Relaxed structures from a DFT study of SiH2F adsorbed on Si-terminated Mo5Si3(110)

They can include metastable forms and reference structures, such as a clean host or a free molecule. Learned potentials proposed many of the starting structures, and made any amorphous part.

A slab (FH2Mo30Si25), relaxed in rev-vdW-DF2 with the first 21 atoms held:
58
Lattice="10.0396 0 0 -0.743 10.012 0 0 0 22.5" pbc="T T F"
Si 9.141 0.834 6
Si 7.344 2.503 6
Si 5.547 4.172 6
Si 3.75 5.84 6
Si 1.953 7.509 6
Si 0.156 9.178 6
Mo 6.842 0.161 7.01
Mo 1.4 1.508 7.01
Mo 3.248 3.498 7.01
Mo 7.846 4.845 7.01
Mo -0.346 6.835 7.01
Mo 4.251 8.183 7.01
Si 4.121 0.834 7.129
Si 0.527 4.172 7.129
Si 6.973 7.509 7.129
Mo 8.93 2.409 8.058
Mo 5.758 2.597 8.058
Mo 5.335 5.746 8.058
Mo 2.164 5.935 8.058
Mo 1.741 9.083 8.058
Mo 8.61 9.272 8.058
Mo 5.002 0.013 9.427
Si 0.775 0.833 9.379
Si 7.465 0.835 9.378
Mo 3.239 1.651 9.427
Mo 1.408 3.35 9.421
Si 3.876 4.169 9.379
Si 7.228 4.183 9.401
Si 0.268 7.5 9.388
Si 3.627 7.508 9.379
Mo 6.088 8.325 9.42
Mo -0.362 4.993 9.459
Mo 7.858 6.682 9.453
Mo 8.924 2.439 10.734
Mo 5.755 2.593 10.717
Mo 5.368 5.738 10.74
Mo 2.142 5.92 10.724
Mo 1.74 9.081 10.717
Mo 8.599 9.25 10.727
Mo 6.825 0.127 11.722
Mo 1.4 1.509 11.735
Mo 3.222 3.479 11.726
Mo 4.257 8.18 11.733
Si 4.117 0.829 11.832
Si 0.551 4.144 11.815
Si 6.949 7.525 11.808
Mo -0.319 6.859 11.863
Mo 7.835 4.819 11.952
Si 9.134 0.832 12.731
Si 3.747 5.831 12.732
Si 7.302 2.429 12.769
Si 5.487 4.131 12.78
Si 1.988 7.512 12.767
Si 0.155 9.208 12.772
H 7.986 4.786 13.769
Si 9.012 6.038 14.058
H -0.171 5.286 15.028
F 8.052 6.937 15.015

A slab (FH2Mo30Si25), relaxed in rev-vdW-DF2 with the first 21 atoms held:
58
Lattice="10.0396 0 0 -0.743 10.012 0 0 0 22.5" pbc="T T F"
Si 9.141 0.834 6
Si 7.344 2.503 6
Si 5.547 4.172 6
Si 3.75 5.84 6
Si 1.953 7.509 6
Si 0.156 9.178 6
Mo 6.842 0.161 7.01
Mo 1.4 1.508 7.01
Mo 3.248 3.498 7.01
Mo 7.846 4.845 7.01
Mo -0.346 6.835 7.01
Mo 4.251 8.183 7.01
Si 4.121 0.834 7.129
Si 0.527 4.172 7.129
Si 6.973 7.509 7.129
Mo 8.93 2.409 8.058
Mo 5.758 2.597 8.058
Mo 5.335 5.746 8.058
Mo 2.164 5.935 8.058
Mo 1.741 9.083 8.058
Mo 8.61 9.272 8.058
Mo 5.005 0.016 9.416
Si 0.772 0.837 9.382
Si 7.468 0.831 9.378
Mo 3.237 1.658 9.431
Mo 1.409 3.35 9.423
Si 3.866 4.173 9.394
Si 7.201 4.186 9.376
Mo -0.357 4.991 9.423
Mo 7.854 6.693 9.431
Si 0.29 7.499 9.38
Si 3.63 7.494 9.382
Mo 6.09 8.325 9.43
Mo 8.946 2.427 10.723
Mo 5.726 2.593 10.725
Mo 1.758 9.113 10.718
Mo 8.594 9.254 10.735
Mo 5.33 5.748 10.781
Mo 2.167 5.908 10.758
Mo 6.833 0.159 11.732
Mo 1.382 1.491 11.744
Mo 7.889 4.856 11.712
Mo -0.347 6.827 11.729
Mo 4.268 8.265 11.715
Si 4.134 0.831 11.813
Si 0.524 4.184 11.798
Si 6.974 7.508 11.837
Mo 3.244 3.458 11.88
Si 7.339 2.498 12.738
Si 1.95 7.539 12.727
Si 9.142 0.84 12.768
Si 5.604 4.16 12.768
Si 0.155 9.18 12.764
Si 3.823 5.982 12.859
H 2.751 2.853 13.523
Si 3.162 4.322 14.326
F 1.699 4.585 14.977
H 4.017 3.88 15.457
